Relaxed surfaces of Fe3B2 (P4/mbm)

Miller indices refer to the conventional cell with roughly a = 5.4 Å, c = 3.0 Å. A slab's termination, or an adsorbate's site, needn't be the most stable one. Unless it was free, the lattice is the bulk crystal's, which may come from another functional.

A (201) slab (24 B and 36 Fe atoms, net moment 85.7 μB), relaxed in r2SCAN:
60
Lattice="5.5258 0 0 0 8.005 0 0 0 25.0564" pbc="T T F"
B 3.437 2.494 7.158
B 4.852 6.496 7.158
Fe 3.809 0.34 7.361
Fe 4.48 4.343 7.361
Fe 5.523 2.104 7.512
Fe 2.766 6.106 7.512
B 2.101 1.585 7.726
B 0.662 5.587 7.726
Fe 1.859 3.754 7.884
Fe 0.904 7.756 7.884
B 4.909 0.621 9.091
B 3.379 4.624 9.091
Fe 3.744 2.452 9.295
Fe 4.545 6.454 9.295
Fe 2.749 0.177 9.502
Fe 0.014 4.18 9.502
Fe 0.976 1.901 9.818
Fe 1.787 5.903 9.818
B 2.13 3.733 10.007
B 0.633 7.736 10.007
B 4.894 2.722 11.074
B 3.394 6.725 11.074
Fe 4.547 0.564 11.24
Fe 3.742 4.566 11.24
Fe 2.763 2.286 11.547
Fe 0 6.288 11.547
Fe 1.803 -0.001 11.825
Fe 0.96 4.002 11.825
B 0.642 1.841 11.976
B 2.121 5.843 11.976
B 3.405 0.819 13.08
B 4.883 4.822 13.08
Fe 4.565 2.66 13.232
Fe 3.723 6.663 13.232
Fe 0 0.374 13.51
Fe 2.763 4.377 13.51
Fe 1.784 2.096 13.816
Fe 0.979 6.099 13.816
B 0.631 3.94 13.982
B 2.131 7.942 13.982
B 3.396 2.929 15.049
B 4.893 6.932 15.049
Fe 3.739 0.759 15.238
Fe 4.55 4.761 15.238
Fe 5.512 2.483 15.555
Fe 2.777 6.485 15.555
Fe 0.981 0.208 15.761
Fe 1.782 4.211 15.761
B 2.146 2.039 15.965
B 0.616 6.041 15.965
Fe 3.667 2.908 17.172
Fe 4.622 6.911 17.172
B 4.864 1.075 17.33
B 3.425 5.077 17.33
Fe 2.76 0.556 17.544
Fe 0.003 4.558 17.544
Fe 1.046 2.32 17.695
Fe 1.717 6.322 17.695
B 0.674 0.166 17.898
B 2.089 4.169 17.898

A (211) slab (24 B and 36 Fe atoms, net moment 86.1 μB), relaxed in r2SCAN with the first 22 atoms held:
60
Lattice="6.2386 0 0 -2.6886 7.54 0 0 0 24.8091" pbc="T T F"
Fe 2.206 5.236 10.22
Fe 3.738 3.356 10.83
B 4.114 1.2 10.87
B -1.022 6.776 10.943
Fe 3.121 7.385 11.109
Fe -0.241 2.338 11.16
Fe -0.054 4.831 11.21
B 4.089 5.441 11.376
Fe 2.018 1.32 11.49
B 1.642 3.476 11.45
Fe 0.862 6.981 12.1
B 2.77 2.945 12.749
Fe 2.393 5.101 12.709
B 0.322 0.981 12.823
Fe 4.466 1.591 12.989
Fe 4.653 4.083 13.04
Fe -1.398 6.576 13.09
B 0.298 5.221 13.33
B 2.745 7.186 13.256
Fe 0.674 3.066 13.37
Fe 2.206 1.186 13.979
Fe 1.049 6.846 14.589
B 4.132 5.28 7.192
Fe -2.545 7.365 7.208
B 1.66 3.263 7.279
Fe -0.354 3.889 7.442
Fe -0.277 6.398 7.394
Fe 2.672 1.334 7.563
B 0.625 1.933 7.551
Fe 2.007 5.327 7.731
B 1.607 7.451 7.683
Fe 3.542 3.537 8.231
Fe 5.068 1.605 8.826
B 2.74 6.976 9.004
B 0.333 5.024 9.085
Fe 1.094 0.581 9.264
Fe -1.753 5.622 9.285
Fe 1.303 3.075 9.393
B -0.816 3.677 9.495
B 3.009 1.754 9.575
Fe 0.668 7.103 9.628
B 1.413 4.674 14.618
B 5.215 2.747 14.691
Fe 3.11 3.353 14.816
Fe -0.076 0.803 14.927
Fe 3.321 5.834 14.922
B 4.07 1.4 15.133
B -1.014 6.987 15.213
Fe -0.655 4.82 15.257
Fe 0.844 2.925 16.01
Fe 2.373 1.104 16.474
Fe 1.773 5.12 16.638
B 0.091 6.487 16.613
Fe 4.747 2.542 16.733
Fe 4.663 0.036 16.832
B 3.812 4.499 16.816
B 2.74 3.169 16.929
B 0.24 1.163 17.019
Fe -2.006 6.624 16.981
Fe -0.449 4.662 17.632

A (111) slab (20 B and 30 Fe atoms, net moment 72.1 μB), relaxed in r2SCAN with the first 20 atoms held:
50
Lattice="6.2386 0 0 1.3443 6.0921 0 0 0 25.4269" pbc="T T F"
Fe 1.103 0.886 10.56
Fe 2.635 2.862 10.56
Fe 4.894 3.932 10.56
Fe 7.154 5.002 10.56
B 6.778 2.939 11.187
Fe 5.082 1.577 11.377
B 2.986 1.048 11.723
B 5.458 5.736 11.723
Fe 3.363 5.208 12.069
B 1.667 3.845 12.259
Fe 1.29 1.782 12.886
Fe 3.55 2.852 12.886
Fe 5.81 3.922 12.886
Fe 7.342 5.898 12.886
B 5.433 1.859 13.514
Fe 3.738 0.497 13.704
B 4.114 4.656 14.05
B 2.986 6.06 14.05
Fe 2.018 4.128 14.396
B 6.561 2.765 14.586
B 0.436 1.771 7.231
B 5.615 3.09 7.231
Fe 4.72 1.286 7.544
B 4.369 6.016 7.701
Fe 2.369 1.958 8.093
Fe 6.214 4.938 8.093
Fe 0.928 0.012 8.227
Fe 4.003 3.95 8.227
B 1.909 4.04 8.818
Fe 6.476 2.697 9.127
B 5.459 0.704 9.39
B 4.311 2.134 9.39
Fe 3.377 0.207 9.79
B 3.012 4.926 9.91
Fe 6.193 0.712 15.224
Fe 2.208 1.769 15.216
Fe 4.477 2.848 15.224
Fe 5.995 4.821 15.216
B 4.102 0.79 15.838
Fe 3.72 5.495 15.978
B 2.76 3.553 16.385
B 1.617 4.975 16.385
Fe 0.673 3.047 16.714
B 5.232 1.697 17.056
Fe 3.141 1.718 17.457
Fe 6.146 5.743 17.457
Fe 0.89 0.703 17.559
Fe 4.67 3.764 17.559
B 4.093 5.794 18.091
Fe 2.406 4.439 18.265

A (301) slab (28 B and 42 Fe atoms, net moment 101.3 μB), relaxed in r2SCAN:
70
Lattice="5.5258 0 0 0 10.2962 0 0 0 25.3165" pbc="T T F"
B 4.89 8.914 7.239
Fe 2.826 8.879 7.597
Fe 0.771 0.093 7.652
Fe 4.491 7.018 7.847
B 3.448 5.204 7.945
B 0.759 8.239 7.875
Fe 0.01 4.892 8.379
Fe 1.874 6.563 8.426
Fe 3.802 3.137 8.524
B 4.867 1.314 8.678
B 2.108 4.432 8.68
Fe 2.746 0.943 9.04
Fe 0.917 2.668 9.151
Fe 4.51 9.521 9.243
B 3.387 7.665 9.443
B 0.626 0.607 9.699
Fe 0.03 7.31 9.935
Fe 1.789 9.069 9.885
Fe 3.747 5.579 10.057
B 4.909 3.755 10.196
B 2.134 6.976 10.506
Fe 2.753 3.388 10.679
Fe 0.974 5.133 10.684
Fe 4.538 1.639 10.777
B 3.379 10.117 10.945
B 0.635 3.056 11.257
Fe 1.802 1.22 11.439
Fe 0.001 9.773 11.5
Fe 3.747 8.03 11.553
B 4.895 6.19 11.752
B 2.123 9.427 12.012
Fe 0.962 7.592 12.238
Fe 4.553 4.101 12.318
Fe 2.767 5.851 12.287
B 3.404 2.27 12.51
B 0.641 5.5 12.806
Fe 0.004 1.919 13.029
Fe 1.79 3.669 12.998
Fe 3.725 0.177 13.078
B 4.886 8.639 13.305
B 2.132 1.58 13.565
Fe 2.764 8.293 13.817
Fe 0.984 10.036 13.764
Fe 4.565 6.55 13.878
B 3.398 4.714 14.059
B 0.616 7.948 14.371
Fe 1.775 6.13 14.539
Fe 3.737 2.636 14.633
Fe 5.516 4.382 14.638
B 4.897 0.794 14.81
B 2.146 4.015 15.12
Fe 0.984 2.19 15.259
Fe 2.792 0.459 15.381
Fe 4.552 8.996 15.431
B 3.389 7.163 15.618
B 0.624 0.105 15.874
Fe 1.748 8.544 16.074
Fe 3.68 5.101 16.166
Fe 5.508 6.827 16.276
B 4.87 3.337 16.636
B 2.104 6.456 16.638
Fe 1.039 4.632 16.792
Fe 4.637 1.206 16.891
Fe 2.772 2.878 16.937
B 0.686 2.565 17.371
B 3.522 9.827 17.442
Fe 1.728 0.751 17.47
Fe 3.534 7.676 17.664
Fe 0.063 9.187 17.719
B 2.127 9.152 18.077

A (211) slab (48 B and 72 Fe atoms, net moment 172.1 μB), relaxed in r2SCAN:
120
Lattice="8.005 0 0 -3.8144 11.7525 0 0 0 25.4189" pbc="T T F"
Fe 0.02 0.022 7.182
Fe -0.229 5.114 7.825
B 5.669 5.405 7.806
Fe 1.846 10.981 7.828
B -0.26 11.25 7.795
B 2.484 2.545 7.876
B 4.614 8.397 7.891
Fe 6.1 3.318 8.003
Fe 0.2 9.158 7.983
B 3.703 9.843 7.996
Fe 3.77 4.222 8.055
Fe -2.138 10.079 8.083
B 6.486 1.165 8.194
Fe 0.335 2.27 8.181
B 1.611 3.982 8.162
Fe 2.446 8.114 8.157
Fe 4.318 1.502 8.331
B 0.562 7.046 8.292
Fe -1.573 7.38 8.347
Fe 2.095 0.662 8.789
Fe 4.229 6.547 8.848
Fe 1.906 5.77 9.421
B 5.648 0.277 9.597
B -0.263 6.148 9.617
Fe 3.994 11.631 9.554
B 4.62 3.187 9.695
B -1.298 9.072 9.69
Fe 0.178 3.981 9.885
Fe 5.877 4.956 9.905
Fe 2.275 9.836 9.874
Fe -0.028 10.834 9.886
Fe 2.454 2.937 9.996
Fe 4.549 8.817 10.004
B 3.737 4.725 10.107
B -2.179 10.596 10.122
B 0.632 1.784 10.187
Fe 6.469 2.177 10.222
B 2.738 7.653 10.18
Fe 0.551 8.059 10.237
Fe 4.185 1.359 10.821
Fe -1.73 7.235 10.834
Fe 1.908 0.552 11.429
Fe 3.996 6.418 11.438
B 1.838 6.778 11.449
B -0.251 0.913 11.475
B 6.723 3.882 11.569
B 0.82 9.762 11.567
Fe 2.276 4.649 11.745
Fe -0.007 5.645 11.722
Fe 2.09 11.523 11.723
Fe 4.562 3.626 11.84
Fe -1.34 9.503 11.832
Fe 4.377 10.518 11.78
B 5.84 5.394 12.006
B -0.061 11.273 11.99
B 2.725 2.486 12.071
Fe 0.561 2.852 12.096
B 4.82 8.358 12.073
Fe 2.657 8.719 12.094
Fe 6.282 2.041 12.706
Fe 0.38 7.916 12.712
Fe 4.005 1.237 13.325
B 1.842 1.599 13.346
Fe -1.904 7.104 13.323
B 3.937 7.47 13.348
B 0.822 4.562 13.413
B 2.909 10.436 13.429
Fe -0.002 0.454 13.587
Fe 2.1 6.331 13.579
Fe -1.53 11.191 13.638
Fe -1.336 4.311 13.697
Fe 4.386 5.307 13.674
Fe 0.758 10.186 13.696
B 5.842 0.194 13.852
B -0.06 6.074 13.85
B -1.092 9.044 13.944
B 4.824 3.178 13.97
Fe 2.666 3.539 13.981
Fe 4.754 9.405 13.99
Fe 0.387 2.722 14.585
Fe 2.477 8.598 14.598
Fe 6.111 1.898 15.182
B 3.924 2.304 15.239
Fe 0.193 7.779 15.197
B -1.975 8.172 15.232
B 2.925 5.232 15.312
B -2.978 11.113 15.297
Fe 2.113 1.139 15.415
Fe 4.208 7.019 15.423
Fe 4.387 0.12 15.545
Fe 0.785 5.001 15.513
Fe -1.521 5.975 15.534
Fe 2.876 10.875 15.533
B -0.045 0.885 15.729
B 2.042 6.769 15.724
B -1.08 3.809 15.802
B 1.015 9.679 15.822
Fe -1.146 10.079 15.865
Fe 4.756 4.187 15.998
Fe 2.433 3.41 16.571
Fe 4.567 9.295 16.63
Fe 0.23 2.576 17.072
B 6.1 2.911 17.127
Fe 2.344 8.454 17.088
Fe -1.678 7.687 17.238
B 0.176 8.792 17.225
Fe 4.216 1.842 17.262
B 5.051 5.975 17.257
Fe -3.02 11.63 17.336
B 2.959 0.113 17.423
Fe 6.462 0.798 17.436
Fe 2.892 5.735 17.364
Fe 0.562 6.639 17.416
B 2.048 1.559 17.528
B 4.178 7.411 17.543
B 0.994 4.552 17.613
Fe -1.113 4.843 17.594
B 3.108 10.459 17.624
Fe 1.001 10.728 17.591
Fe -1.363 9.935 18.237
